Relaxed point defects in AuO2Mg2Cl (R-3m)

Each is one defect in a periodic cell, named by the atoms that it adds and removes. Nearby atoms may have rearranged, and its site needn't be the most stable one. Unless it was free, the lattice is the bulk crystal's, which may come from another functional.

Cl in place of one Mg atom (Au9Cl10Mg17O18, charge -1), loosely relaxed in r2SCAN:
54
Lattice="-4.969 -8.6065 0 4.969 -8.6065 0 1.6563 -4.7814 9.1559" pbc="T T T"
Au -1.548 -14.547 0.107
Au 0.101 -11.413 0.056
Au 1.51 -2.681 0.107
O 0.014 -17.211 2.035
O 1.667 -14.359 2.044
O 3.326 -11.514 2.013
O -1.659 -8.595 2.042
O 1.635 -8.578 2.009
O 0.01 -5.736 2.013
O -1.641 -14.366 2.126
O -3.327 -11.46 2.126
O -0.021 -11.491 2.123
Mg 1.668 -10.514 2.494
Mg 1.659 -4.786 2.527
Mg 1.654 -16.264 2.64
Mg 0.026 -13.413 2.629
Mg 3.322 -13.409 2.576
Mg -1.665 -10.493 2.616
Mg 4.942 -10.504 2.643
Mg 3.319 -7.685 2.64
Mg -0.009 -7.639 2.581
Cl 3.192 -9.632 4.33
Cl -1.641 -6.684 4.5
Cl 1.649 -6.697 4.549
Cl -0.004 -15.29 4.56
Cl 1.653 -12.46 4.575
Cl -1.656 -12.432 4.587
Cl -3.302 -9.571 4.561
Cl -0.022 -9.552 4.582
Cl -0.006 -3.825 4.551
Mg -1.599 -14.262 6.422
Mg -3.21 -11.469 6.417
Mg 0.022 -11.462 6.53
Mg 3.314 -11.456 6.491
Mg 1.661 -8.616 6.488
Mg 1.673 -14.328 6.557
Mg -1.643 -8.6 6.563
Mg 0.021 -5.726 6.638
O 0.023 -13.353 7.078
O 3.334 -13.339 7.055
O -1.615 -10.519 7.081
O 1.655 -10.522 7.051
Cl 4.319 -8.981 7.084
O 0.045 -7.657 7.059
O 1.703 -4.756 7.051
O 1.963 -16.074 7.234
O 5.07 -10.803 7.201
O 3.103 -7.425 7.198
Au -3.274 -13.359 9.121
Au 0.003 -13.368 9.137
Au 3.3 -13.339 9.11
Au -1.643 -10.524 9.14
Au 1.666 -10.515 9.11
Au 0.028 -7.676 9.115

Cl in place of one Mg atom (Au9Cl10Mg17O18, charge -3), loosely relaxed in r2SCAN:
54
Lattice="-4.969 -8.6065 0 4.969 -8.6065 0 1.6563 -4.7814 9.1559" pbc="T T T"
Au 0.072 -11.411 0.019
Au 3.345 -6.249 0.261
O 0.041 -17.192 2.036
O 1.659 -14.301 2.039
O -3.33 -11.483 2.036
O 3.339 -11.476 2.001
O 1.579 -8.571 1.995
O -1.616 -8.533 1.956
O -0.002 -5.672 2.013
O -0.017 -11.419 2.09
O -1.631 -14.26 2.198
Mg -1.7 -10.461 2.483
Mg 1.683 -10.481 2.519
Mg 1.687 -16.233 2.61
Mg 3.32 -13.353 2.633
Mg 4.983 -10.489 2.646
Mg 3.298 -7.664 2.596
Mg -0.007 -7.574 2.593
Mg 1.651 -4.744 2.633
Mg 0.024 -13.325 2.669
Cl -3.153 -9.525 4.293
Cl 3.195 -9.53 4.274
Cl -1.655 -6.639 4.423
Cl 1.639 -12.377 4.466
Cl 4.969 -12.364 4.548
Cl 1.647 -6.653 4.456
Cl 0.027 -15.28 4.558
Cl -1.632 -12.368 4.559
Cl 0.005 -9.469 4.643
Mg -1.566 -14.401 6.407
Mg 1.544 -14.4 6.43
Mg -0.013 -11.441 6.49
Mg -1.627 -8.527 6.537
Mg 1.588 -8.509 6.511
Mg 1.609 -20.026 6.762
Cl 0.021 -18.121 6.765
Mg 3.372 -11.376 6.762
O 3.018 -13.355 7.01
O -0.01 -13.336 6.999
O 1.618 -10.446 7.044
Mg 4.956 -13.976 7.066
O -3.038 -13.396 7.058
O -1.632 -10.452 7.082
O -0.018 -7.455 7.059
O 1.949 -16.065 7.205
O 3.025 -7.485 7.156
O 4.964 -12.004 7.677
Au 3.322 -19.057 9.141
Au 4.975 -16.197 9.105
Au -3.043 -13.453 9.135
Au 3.015 -13.402 9.089
Au 0.009 -13.318 9.054
Au 1.626 -10.434 9.108
Au 3.217 -7.629 9.13

Cl in place of one Mg atom (Au9Cl10Mg17O18, charge -2, atomic moments summing to 0.9 μB), loosely relaxed in r2SCAN:
54
Lattice="-4.969 -8.6065 0 4.969 -8.6065 0 1.6563 -4.7814 9.1559" pbc="T T T"
Au 0.088 -11.422 0.029
Au 1.483 -2.688 0.133
Au 3.425 -6.002 0.164
O 0.03 -17.202 2.032
O 1.667 -14.351 2.037
O 3.326 -11.531 1.978
O -1.653 -8.593 2.032
O 1.615 -8.568 1.971
O 0 -5.734 2.018
O -0.019 -11.482 2.101
O -1.646 -14.323 2.174
O -3.303 -11.479 2.152
Mg 1.677 -10.507 2.45
Mg 1.663 -16.257 2.634
Mg 0.032 -13.395 2.638
Mg 3.319 -13.404 2.601
Mg -1.658 -10.492 2.616
Mg 4.946 -10.51 2.615
Mg 3.312 -7.676 2.611
Mg -0.008 -7.635 2.596
Mg 1.643 -4.788 2.584
Cl 3.18 -9.631 4.223
Cl 1.653 -12.452 4.535
Cl -1.657 -6.691 4.465
Cl 1.646 -6.706 4.517
Cl -0.006 -3.823 4.53
Cl -0.001 -15.279 4.565
Cl -1.635 -12.416 4.599
Cl -3.285 -9.579 4.551
Cl -0.017 -9.55 4.56
Mg -1.575 -14.265 6.432
Mg -3.185 -11.476 6.43
Mg 1.666 -14.324 6.504
Mg 0.023 -11.449 6.5
Mg -1.658 -8.585 6.53
Mg 3.373 -11.378 6.64
Mg 1.71 -8.586 6.572
Mg 0.053 -5.677 6.753
Cl -0.595 -17.612 6.943
O 3.291 -13.341 7.021
O 0.008 -7.65 7.029
O 1.766 -4.748 7.044
O 0.042 -13.333 7.064
O -1.601 -10.494 7.072
O 1.635 -10.513 7.055
O 1.96 -16.055 7.21
O 2.812 -7.212 7.338
O 5.143 -11.253 7.386
Au -3.216 -13.36 9.114
Au 0.021 -13.367 9.124
Au 3.258 -13.358 9.074
Au -1.634 -10.517 9.132
Au 1.65 -10.517 9.116
Au 0.002 -7.695 9.083

Cl in place of one Au atom (Au8Cl10Mg18O18, charge -2), loosely relaxed in r2SCAN:
54
Lattice="-4.969 -8.6065 0 4.969 -8.6065 0 1.6563 -4.7814 9.1559" pbc="T T T"
Au 1.67 -14.273 0.009
Au -0.002 -11.465 0.002
Au 3.32 -5.762 0.016
Au -0.016 -5.736 0.014
Au 1.735 -3.11 0.011
Cl -4.274 -8.924 0.094
Au -1.369 -8.539 0.061
O 3.274 -11.457 1.963
O 1.642 -8.618 2.024
O -1.67 -14.323 2.069
O 1.643 -14.329 2.067
O -3.292 -11.497 2.06
O 0.018 -11.469 2.05
O -1.619 -8.611 2.129
O -0.016 -5.725 2.06
Mg 1.542 -16.332 2.225
Mg 4.968 -10.421 2.228
O -0.114 -17.174 2.618
Mg 3.311 -13.356 2.61
Mg -1.653 -10.538 2.639
Mg 1.662 -10.506 2.586
Mg 0.015 -7.629 2.64
Mg -0.021 -13.386 2.657
Mg 3.253 -7.616 2.659
Mg 1.638 -4.769 2.698
Cl -1.605 -12.358 4.441
Cl 4.869 -12.355 4.386
Cl 1.621 -6.746 4.41
Cl 1.636 -12.404 4.536
Cl 3.295 -15.269 4.608
Cl -0.005 -9.565 4.584
Cl 1.694 -18.195 4.757
Cl -0.06 -15.171 4.796
Cl 3.196 -9.593 4.77
Mg -0.017 -17.195 6.455
Mg 1.618 -14.349 6.516
Mg -0.022 -11.472 6.546
Mg -1.701 -8.61 6.498
Mg 1.661 -8.621 6.546
Mg -0.02 -5.707 6.475
Mg -3.335 -11.461 6.556
Mg 3.299 -11.441 6.554
O 1.594 -4.744 6.628
Mg -1.737 -14.277 6.98
O -0.019 -7.653 7.021
O 1.64 -16.25 7.115
O 3.285 -13.366 7.05
O -1.648 -10.511 7.121
O 1.614 -10.532 7.121
O 4.949 -10.503 7.12
O 3.3 -7.681 7.124
O 0.047 -13.332 7.157
Au 4.909 -16.265 9.068
Au 3.348 -13.38 9.115

Cl in place of one Au atom (Au8Cl10Mg18O18, charge -1, atomic moments summing to 0.9 μB), loosely relaxed in r2SCAN:
54
Lattice="-4.969 -8.6065 0 4.969 -8.6065 0 1.6563 -4.7814 9.1559" pbc="T T T"
Au 1.665 -14.202 0.009
Cl -3.787 -8.648 0.009
Au -1.309 -8.566 0.031
Au 3.29 -5.76 0.004
Au -0.042 -5.739 0.013
Au 1.656 -3.044 0.023
O -0.017 -11.469 2.043
O 3.256 -11.461 1.995
O 1.61 -8.617 2.018
O -1.69 -14.328 2.051
O 1.629 -14.326 2.071
O -3.322 -11.485 2.07
O -1.572 -8.605 2.109
O -0.032 -5.727 2.057
O -0.121 -17.215 2.409
Mg 1.566 -16.319 2.358
Mg 4.931 -10.499 2.498
Mg -0.038 -13.386 2.629
Mg 3.289 -13.363 2.607
Mg 1.63 -10.513 2.586
Mg 3.259 -7.636 2.604
Mg -1.671 -10.535 2.652
Mg 0.024 -7.613 2.697
Mg 1.628 -4.773 2.673
Cl 4.878 -12.376 4.42
Cl 1.63 -6.738 4.43
Cl -1.624 -12.386 4.479
Cl 1.635 -12.408 4.541
Cl 3.291 -15.284 4.598
Cl -0.007 -9.567 4.594
Cl 1.676 -18.185 4.693
Cl -0.059 -15.223 4.734
Cl 3.219 -9.584 4.73
Mg 1.642 -14.375 6.44
Mg -0.035 -17.206 6.492
Mg -0.023 -11.463 6.53
Mg 3.282 -11.454 6.536
Mg -1.705 -8.621 6.517
Mg -0.035 -5.733 6.529
Mg -3.342 -11.492 6.609
Mg 1.646 -8.612 6.552
O 1.571 -4.78 6.74
Mg -1.701 -14.288 6.816
O 1.627 -16.258 7.103
O 3.264 -13.379 7.067
O 0.102 -13.348 7.118
O -1.661 -10.512 7.114
O 1.614 -10.526 7.123
O 4.934 -10.516 7.113
O -0.034 -7.662 7.057
O 3.284 -7.668 7.129
Au 1.632 -16.25 9.149
Au 4.939 -16.23 9.106
Au 3.234 -13.396 9.122

Mg in place of one O atom (Au9Cl9Mg19O17, charge +2), relaxed in r2SCAN:
54
Lattice="-4.969 -8.6065 0 4.969 -8.6065 0 1.6563 -4.7814 9.1559" pbc="T T T"
Au 1.526 -8.6 0.012
Au -1.708 -2.991 0.009
Au 0.024 -17.22 0.637
Mg -1.672 -6.704 1.096
O 1.734 -14.412 2.024
O -1.73 -14.33 2.028
O -3.333 -11.548 2.032
O -0.051 -11.511 2.036
O -1.667 -8.509 2.029
O -0.133 -5.82 2.044
O 3.258 -11.553 2.053
O 1.555 -8.621 2.057
Mg 3.23 -7.658 2.449
Mg 4.928 -10.598 2.479
Mg 1.62 -10.546 2.517
Mg -0.039 -13.43 2.601
Mg -1.704 -10.539 2.597
Mg 1.59 -4.823 2.662
Mg 1.491 -16.359 2.792
Mg 3.273 -13.302 2.932
Mg 0.056 -7.729 2.942
Cl -0.08 -15.361 4.41
Cl -3.401 -9.605 4.416
Cl 3.273 -9.583 4.436
Cl 3.232 -15.346 4.568
Cl -1.721 -12.474 4.646
Cl 1.572 -12.479 4.58
Cl 4.929 -12.468 4.592
Cl -0.084 -9.619 4.589
Cl 1.597 -6.705 4.609
Mg 1.619 -14.393 6.519
Mg 3.276 -11.525 6.482
Mg -1.72 -8.617 6.519
Mg 1.597 -8.617 6.49
Mg -0.078 -17.255 6.55
Mg -1.799 -14.352 6.643
Mg -3.394 -11.598 6.644
Mg -0.08 -11.521 6.609
Mg 4.95 -14.362 6.939
O 1.638 -10.536 7.042
O 1.581 -16.299 7.063
O -0.056 -13.488 7.07
O 3.231 -13.409 7.119
O 4.907 -10.558 7.075
O -1.776 -10.522 7.064
O -0.061 -7.721 7.118
O 3.248 -7.683 7.079
O 1.613 -4.808 7.342
Au 3.019 -19 9.089
Au 1.589 -16.298 9.129
Au -0.017 -13.708 9.096
Au 4.905 -10.524 9.132
Au 1.888 -10.402 9.073
Au 3.274 -7.699 9.137

Mg in place of one O atom (Au9Cl9Mg19O17, charge +4), relaxed in r2SCAN:
54
Lattice="-4.969 -8.6065 0 4.969 -8.6065 0 1.6563 -4.7814 9.1559" pbc="T T T"
Au 1.631 -8.562 0.036
Au 1.641 -2.898 0.001
Au 3.251 -11.512 0.057
Au -0.024 -0.689 0.057
Mg -1.704 -6.712 1.045
O 1.705 -14.45 2.033
O -1.717 -14.384 2.016
O -3.33 -11.551 2.036
O -0.051 -11.496 2.016
O -1.728 -8.502 2.037
O -0.153 -5.837 2.023
O 3.242 -11.556 2.081
O 1.587 -8.615 2.068
Mg -0.058 -13.411 2.585
Mg -1.695 -10.547 2.625
Mg 1.606 -10.54 2.556
Mg 1.596 -4.846 2.598
Mg 4.926 -10.805 2.745
Mg 3.047 -7.56 2.795
Mg 3.235 -13.325 2.911
Mg 0.029 -7.757 2.88
Mg 1.733 -16.214 3.078
Cl -0.088 -15.37 4.392
Cl -3.419 -9.606 4.388
Cl 3.324 -9.558 4.36
Cl 3.305 -15.3 4.644
Cl -1.707 -12.462 4.584
Cl 1.584 -12.478 4.596
Cl 4.93 -12.491 4.572
Cl -0.077 -9.59 4.59
Cl 1.583 -6.704 4.596
Mg -1.752 -14.339 6.507
Mg 3.27 -11.502 6.513
Mg -0.056 -17.231 6.612
Mg 1.63 -14.333 6.626
Mg -3.387 -11.533 6.6
Mg -0.081 -11.496 6.583
Mg -1.696 -8.592 6.59
Mg 1.589 -8.587 6.563
Mg 4.914 -14.336 6.759
O 1.6 -16.261 7.072
O -0.075 -13.46 7.079
O 3.26 -13.369 7.148
O -1.774 -10.498 7.078
O 1.642 -10.505 7.051
O 4.907 -10.538 7.068
O 3.264 -7.655 7.094
O 1.61 -4.789 7.123
O -0.054 -7.663 7.164
Au 2.983 -19.003 9.095
Au 1.597 -16.263 9.128
Au -0.127 -13.714 9.096
Au 4.893 -10.549 9.123
Au 1.869 -10.408 9.069

Mg in place of one O atom (Au9Cl9Mg19O17, charge -2), loosely relaxed in r2SCAN:
54
Lattice="-4.969 -8.6065 0 4.969 -8.6065 0 1.6563 -4.7814 9.1559" pbc="T T T"
Au 1.717 -8.634 0.028
Au -3.178 -6.96 0.043
Au 3.295 -5.77 0.035
Au -0.592 -2.439 0.02
Au -0.241 -11.312 0.135
Au 4.496 -8.363 0.444
Mg -2.978 -9.69 1.018
O 1.548 -14.128 2.033
O 3.11 -11.412 2.016
O -0.135 -5.615 2.022
O -1.798 -14.194 2.053
O 1.504 -8.568 2.055
O -0.195 -11.348 2.183
Mg 3.167 -13.253 2.446
O -3.369 -11.084 2.42
O -1.921 -8.689 2.449
Mg -0.227 -7.624 2.37
Mg 1.538 -4.493 2.391
Mg -0.094 -13.295 2.596
Mg 1.536 -10.481 2.615
Mg 1.728 -15.911 2.736
Mg 4.722 -10.651 2.743
Mg 3.033 -7.468 2.676
Mg -1.694 -10.466 3.241
Cl -0.079 -15.4 4.187
Cl 3.329 -9.488 4.304
Cl 1.451 -6.645 4.397
Cl 1.645 -12.333 4.549
Cl -1.728 -12.49 4.572
Cl 4.854 -12.373 4.598
Cl 3.183 -15.208 4.681
Cl 0.038 -9.536 4.68
Cl 1.613 -18.111 4.961
Mg 1.698 -14.383 6.532
Mg -0.012 -11.547 6.524
Mg 3.306 -11.525 6.516
Mg 1.616 -8.563 6.545
Mg 0.012 -17.225 6.614
O 3.324 -7.652 6.61
Mg 0.034 -5.787 6.565
Mg -1.716 -14.343 6.673
O 0.012 -13.506 6.704
Mg -3.276 -11.502 6.653
Mg -1.66 -8.663 6.911
O 1.672 -10.52 7.014
O 1.603 -4.782 7.037
O 3.361 -13.412 7.133
O 4.942 -10.584 7.147
O -0.029 -7.658 7.104
O -1.612 -10.582 7.16
O 1.629 -16.233 7.251
Au 0.74 -13.143 8.977
Au 3.489 -8.329 8.977
Au 1.54 -10.413 9.087

Mg in place of one O atom (Au9Cl9Mg19O17, charge -1, atomic moments summing to 0.7 μB), relaxed in r2SCAN:
54
Lattice="-4.969 -8.6065 0 4.969 -8.6065 0 1.6563 -4.7814 9.1559" pbc="T T T"
Au 1.668 -14.31 0.006
Au 1.686 -8.607 0.016
Au 3.316 -5.818 0.041
Au -0.156 -11.357 0.133
Au 4.812 -8.499 0.596
Mg -2.829 -9.923 0.959
O 1.646 -14.214 2.043
O 3.219 -11.492 2.016
O -0.096 -5.658 2.042
O -1.753 -14.237 2.079
O 1.54 -8.575 2.068
O -0.134 -11.395 2.198
Mg 1.573 -4.513 2.238
O -1.851 -8.726 2.312
O -3.328 -11.14 2.44
Mg -0.168 -7.625 2.432
Mg 1.613 -16.106 2.56
Mg -0.059 -13.345 2.61
Mg 1.593 -10.495 2.571
Mg 4.805 -10.511 2.605
Mg 3.27 -13.332 2.716
Mg 3.078 -7.495 2.708
Mg -1.657 -10.503 3.235
Cl -0.019 -15.359 4.217
Cl 3.328 -9.539 4.288
Cl 1.633 -12.378 4.523
Cl 1.488 -6.662 4.492
Cl 3.202 -15.25 4.629
Cl 4.873 -12.399 4.638
Cl -1.714 -12.473 4.683
Cl 0.017 -9.53 4.697
Cl 1.605 -18.091 4.904
Mg -0.002 -11.505 6.507
Mg 1.657 -8.558 6.494
Mg 1.696 -14.367 6.563
Mg 3.323 -11.512 6.56
O 3.347 -7.637 6.606
Mg 0.061 -5.713 6.585
Mg 0.024 -17.233 6.69
Mg -1.711 -14.339 6.663
Mg -3.297 -11.54 6.67
Mg -1.692 -8.604 6.657
O 0.012 -13.449 6.831
O 1.668 -10.513 7.014
O 3.348 -13.406 7.112
O 4.967 -10.593 7.139
O -1.632 -10.539 7.126
O -0.016 -7.636 7.08
O 1.649 -16.218 7.229
O 1.646 -4.794 7.234
Au 3.305 -8.33 8.91
Au 0.497 -13.034 8.981
Au 4.941 -16.25 9.126
Au 1.549 -10.452 9.106

Mg in place of one O atom (Au9Cl9Mg19O17, charge -3, atomic moments summing to 0.7 μB), loosely relaxed in r2SCAN:
54
Lattice="-4.969 -8.6065 0 4.969 -8.6065 0 1.6563 -4.7814 9.1559" pbc="T T T"
Au 1.764 -8.618 0.025
Au -3.172 -6.964 0.021
Au 3.296 -5.829 0.036
Au -0.255 -11.298 0.131
Au 4.54 -8.434 0.536
Mg -2.951 -9.684 1.019
O 3.071 -11.428 2.046
O -0.132 -5.608 2.026
O -1.813 -14.216 2.086
O 1.547 -14.103 2.067
O 1.518 -8.553 2.097
O -0.211 -11.343 2.185
Mg -0.22 -7.622 2.345
O -3.369 -11.072 2.423
Mg 1.54 -4.485 2.394
Mg 3.172 -13.254 2.493
O -1.913 -8.682 2.458
Mg -0.113 -13.295 2.569
Mg 4.703 -10.624 2.645
Mg 1.519 -10.47 2.604
Mg 1.707 -15.913 2.688
Mg 3.033 -7.47 2.719
Mg -1.702 -10.456 3.25
Cl -0.065 -15.405 4.202
Cl 3.365 -9.506 4.321
Cl 1.447 -6.646 4.428
Cl -1.723 -12.486 4.568
Cl 4.868 -12.376 4.554
Cl 1.642 -12.326 4.59
Cl 3.173 -15.203 4.657
Cl 0.052 -9.546 4.667
Cl 1.63 -18.102 4.971
Mg 1.7 -14.368 6.537
Mg -0.009 -11.551 6.542
Mg 3.295 -11.518 6.484
Mg -0.003 -17.24 6.639
Mg 1.606 -8.552 6.551
O 3.316 -7.654 6.607
Mg 0.03 -5.78 6.569
Mg -1.72 -14.35 6.694
O 0 -13.51 6.705
Mg -3.282 -11.506 6.669
Mg 3.283 -17.269 6.878
O 1.667 -10.505 7.016
O 1.605 -4.784 7.03
O 3.366 -13.396 7.089
O -1.613 -10.576 7.135
O 4.931 -10.605 7.113
O -0.061 -7.662 7.058
O 1.618 -16.225 7.241
Au 0.769 -13.137 8.981
Au 3.529 -8.321 8.997
Au 1.538 -10.39 9.091
Au 1.062 -7.249 9.133

Mg in place of one Cl atom (Au9Cl8Mg19O18, charge +1), relaxed in r2SCAN:
54
Lattice="-4.969 -8.6065 0 4.969 -8.6065 0 1.6563 -4.7814 9.1559" pbc="T T T"
Au 1.654 -8.608 0.029
Au 3.312 -5.756 0.035
Au -3.26 -5.706 0.044
Au -1.624 -2.892 0.017
Au 1.584 -2.872 0.04
Au -0.004 -0.099 0.077
Mg -1.522 -10.462 1.85
O 0.104 -11.525 2.015
O -1.652 -8.534 2.007
O -0.077 -5.793 2.023
O 0.015 -17.248 2.122
O -1.607 -14.398 2.077
O 1.655 -14.349 2.095
O 3.365 -11.496 2.08
O 1.658 -8.614 2.087
Mg 1.63 -4.908 2.112
O -3.193 -11.522 2.217
Mg 1.662 -16.257 2.627
Mg 1.709 -10.53 2.628
Mg 0.012 -13.4 2.677
Mg 3.303 -13.401 2.65
Mg 4.991 -10.54 2.663
Mg 0.003 -7.668 2.674
Mg 3.323 -7.69 2.676
Mg -2.444 -11.812 4.285
Cl 1.62 -18.131 4.611
Cl -0.031 -15.272 4.61
Cl 3.312 -15.294 4.594
Cl 1.646 -12.429 4.578
Cl 4.989 -12.423 4.614
Cl -0.051 -9.59 4.557
Cl 3.292 -9.565 4.607
Cl 1.643 -6.693 4.598
Mg -1.672 -14.334 6.511
Mg -0.025 -11.482 6.466
Mg -1.639 -8.616 6.51
Mg 1.643 -8.609 6.528
Mg -0.014 -17.213 6.588
Mg 1.648 -14.349 6.596
Mg 3.291 -11.485 6.578
Mg -0.022 -5.767 6.587
Mg 1.657 -20.117 7.13
O 1.672 -16.281 7.077
O -0.021 -13.374 7.065
O 3.305 -13.393 7.125
O -1.631 -10.504 7.134
O 1.624 -10.527 7.072
O -0.005 -7.674 7.115
O 3.292 -7.644 7.131
O 4.931 -10.514 7.15
O 1.637 -4.859 7.176
Au 1.787 -16.338 9.112
Au -0.017 -13.276 9.102
Au 1.571 -10.55 9.117

Mg in place of one Cl atom (Au9Cl8Mg19O18, charge +3), loosely relaxed in r2SCAN:
54
Lattice="-4.969 -8.6065 0 4.969 -8.6065 0 1.6563 -4.7814 9.1559" pbc="T T T"
Au -1.508 -14.329 0.013
Au 3.315 -11.443 0.013
Au -4.953 -8.596 0.007
Au 1.63 -8.578 0.075
Au 1.578 -2.994 0.096
Mg 1.674 -5.17 1.849
O 0.074 -17.295 2.049
O -1.473 -14.418 2.043
O 1.737 -14.376 2.02
O -0.007 -11.466 2.02
Mg -1.688 -10.523 2.032
O -1.708 -8.605 2.005
O 3.236 -11.492 2.065
O 1.677 -8.529 2.127
O -0.101 -5.853 2.053
O -3.316 -11.767 2.256
Mg 0.139 -13.382 2.448
Mg 4.892 -10.573 2.507
Mg 1.664 -16.243 2.613
Mg 3.315 -13.4 2.619
Mg 1.622 -10.475 2.654
Mg -0.069 -7.734 2.652
Mg 3.417 -7.716 2.665
Mg -3.196 -12.273 4.184
Cl 1.27 -12.454 4.526
Cl 1.989 -5.984 4.518
Cl 0.138 -15.472 4.581
Cl -3.09 -10.001 4.632
Cl 3.317 -9.453 4.602
Cl 0.119 -9.415 4.61
Cl -1.611 -6.74 4.608
Cl 4.52 -12.401 4.659
Mg -0.013 -17.15 6.548
Mg 1.643 -14.374 6.54
Mg -1.541 -8.552 6.536
Mg 0.126 -11.474 6.56
Mg 1.664 -8.639 6.579
Mg -0.038 -5.666 6.692
Mg 3.364 -11.464 6.754
Mg -1.702 -14.352 6.851
O 1.709 -16.305 7.074
O -0.028 -13.382 7.054
O -1.471 -10.473 7.092
O 1.711 -10.516 7.127
O 4.982 -10.426 7.146
O 0.094 -7.574 7.115
O 1.643 -4.633 7.078
Mg 1.746 -19.892 7.154
O 3.246 -13.383 7.176
O 3.282 -7.661 7.21
Au 1.713 -16.285 9.112
Au -0.028 -13.341 9.105
Au -1.483 -10.501 9.145
Au 1.56 -10.58 9.152

Mg in place of one Cl atom (Au9Cl8Mg19O18, charge -1), loosely relaxed in r2SCAN:
54
Lattice="-4.969 -8.6065 0 4.969 -8.6065 0 1.6563 -4.7814 9.1559" pbc="T T T"
Au 4.786 -8.789 0.007
Au 1.73 -14.268 0.088
Au -1.562 -8.578 0.064
O -1.682 -14.405 2.005
O 0.002 -11.469 2.001
O 3.276 -11.473 2.033
O -3.395 -11.444 2.01
O 1.638 -8.628 2.035
O -0.11 -5.787 1.971
Mg 1.593 -4.807 2.017
O 1.59 -14.298 2.127
O -1.658 -8.644 2.109
O 0 -17.194 2.378
Mg 1.631 -10.527 2.544
Mg 1.645 -16.247 2.624
Mg 3.281 -13.377 2.63
Mg -1.678 -10.59 2.579
Mg -0.005 -7.662 2.63
Mg -0.116 -13.348 2.667
Mg 4.921 -10.495 2.656
Mg 3.296 -7.673 2.654
Cl 4.851 -12.45 4.395
Cl 1.576 -6.776 4.405
Cl 3.219 -15.348 4.523
Mg -2.479 -12.68 4.609
Cl 1.615 -12.408 4.595
Cl -0.008 -9.599 4.6
Cl 3.284 -9.584 4.649
Cl -0.095 -15.181 4.717
Cl -3.268 -9.702 4.686
O -3 -13.179 6.339
Mg 0.035 -17.207 6.476
Mg 1.723 -14.332 6.511
Mg 3.357 -11.47 6.483
Mg 0.058 -11.444 6.528
Mg -1.616 -8.578 6.51
Mg 1.679 -8.581 6.459
Mg 0.264 -5.603 6.837
O 3.401 -13.377 7.049
O 1.705 -10.493 7.045
O 0.048 -7.603 7.045
O 1.686 -16.247 7.053
Mg -1.607 -14.291 7.095
O 4.988 -10.514 7.086
O 3.327 -7.667 7.075
O 0.119 -13.32 7.162
O -1.543 -10.468 7.177
Mg 1.735 -20.124 7.289
Au 1.684 -16.247 9.108
Au 3.333 -13.397 9.128
Au 4.933 -10.555 9.129
Au 1.587 -10.544 9.077
Au -0.002 -7.645 9.123
Au 3.231 -7.629 9.121

Mg in place of one Cl atom (Au9Cl8Mg19O18, charge -3), relaxed in r2SCAN:
54
Lattice="-4.969 -8.6065 0 4.969 -8.6065 0 1.6563 -4.7814 9.1559" pbc="T T T"
Au 3.205 -11.494 0.149
Au 0.055 -11.065 0.111
Au -1.587 -8.564 0.129
Au 1.597 -8.578 0.061
Au -3.267 -5.722 0.072
Mg -0.264 -13.324 1.634
O -3.508 -11.449 2.017
Mg 1.544 -4.819 1.98
O -0.049 -17.219 2.128
O 1.533 -14.308 2.117
O -0.16 -5.783 2.053
O 3.113 -11.466 2.202
O 1.546 -8.585 2.171
O -1.727 -8.541 2.165
Mg -1.769 -10.526 2.328
Mg 3.29 -7.521 2.276
Mg 1.289 -10.629 2.503
Mg 1.531 -16.236 2.661
O -1.82 -14.155 2.696
Mg 3.201 -13.382 2.74
Mg 4.803 -10.47 2.73
Mg -0.075 -7.633 2.769
O -0.399 -11.779 2.932
Mg -1.132 -13.107 4.127
Cl 3.292 -15.285 4.529
Cl -3.153 -9.729 4.454
Cl 0.007 -3.855 4.467
Cl 3.282 -9.474 4.618
Cl 0.011 -15.248 4.71
Cl 0.037 -9.452 4.732
Cl 1.685 -12.442 4.8
Cl 1.557 -6.553 5.029
O -1.758 -12.575 5.787
Mg 1.744 -14.402 6.545
Mg 3.343 -11.473 6.49
Mg -3.15 -11.401 6.5
Mg 0.038 -17.24 6.582
Mg -0.123 -11.592 6.617
Mg -1.628 -8.575 6.56
Mg 1.653 -8.613 6.558
Mg -1.599 -14.253 6.847
O 5.038 -10.548 6.767
O 1.691 -16.302 6.888
Mg 0.083 -5.784 6.886
O 3.376 -13.405 7.125
O 1.624 -10.556 7.098
O 3.348 -7.676 7.123
O -1.581 -10.385 7.216
O 0.204 -13.462 7.277
O -0.01 -7.705 7.253
Au 1.662 -4.869 8.792
Au 5.096 -11.115 9.037
Au 1.535 -10.585 9.135
Au 3.204 -7.614 9.136

Mg in place of one Cl atom (Au9Cl8Mg19O18, charge +2, atomic moments summing to 0.3 μB), relaxed in r2SCAN:
54
Lattice="-4.969 -8.6065 0 4.969 -8.6065 0 1.6563 -4.7814 9.1559" pbc="T T T"
Au 1.654 -8.624 0.013
Au -1.613 -2.932 0.008
Au 3.223 -5.711 0.082
Au 1.613 -2.922 0.122
Au -0.014 -0.133 0.073
Mg -1.455 -10.447 1.691
O 1.676 -14.381 2.009
O 0.124 -11.565 1.995
O -1.643 -8.531 1.963
O -0.038 -5.755 2.044
O -0.007 -17.245 2.108
O -1.655 -14.374 2.12
O 3.395 -11.517 2.071
O 1.638 -8.64 2.075
O -3.11 -11.463 2.292
Mg 1.623 -4.873 2.466
Mg 1.663 -16.275 2.569
Mg 0.039 -13.453 2.578
Mg 3.294 -13.422 2.617
Mg 1.731 -10.558 2.601
Mg 0.003 -7.65 2.613
Mg 4.994 -10.532 2.659
Mg 3.296 -7.693 2.666
Mg -2.337 -11.395 4.272
Cl -0.264 -9.806 4.48
Cl 1.506 -17.97 4.614
Cl -0.094 -15.179 4.606
Cl 1.686 -12.446 4.558
Cl 3.224 -9.58 4.613
Cl -1.627 -6.673 4.565
Cl 1.62 -6.748 4.612
Cl 0.227 -3.765 4.632
Mg 1.655 -14.342 6.543
Mg -1.661 -8.632 6.499
Mg -0.01 -17.221 6.644
Mg -1.659 -14.39 6.593
Mg 0.014 -11.458 6.553
Mg 3.276 -11.488 6.574
Mg 1.681 -8.605 6.583
Mg -0.027 -5.81 6.587
O -0.024 -13.36 7.03
O -1.712 -10.575 7.02
O 1.68 -16.266 7.07
O 3.317 -13.399 7.106
O 1.636 -10.51 7.095
O -0.01 -7.729 7.101
Mg 1.56 -20.167 7.228
O 4.884 -10.511 7.19
O 3.309 -7.67 7.216
O 1.641 -4.905 7.172
Au 1.834 -16.366 9.092
Au -0.019 -13.239 9.063
Au -1.614 -10.529 9.111
Au 1.629 -10.519 9.146
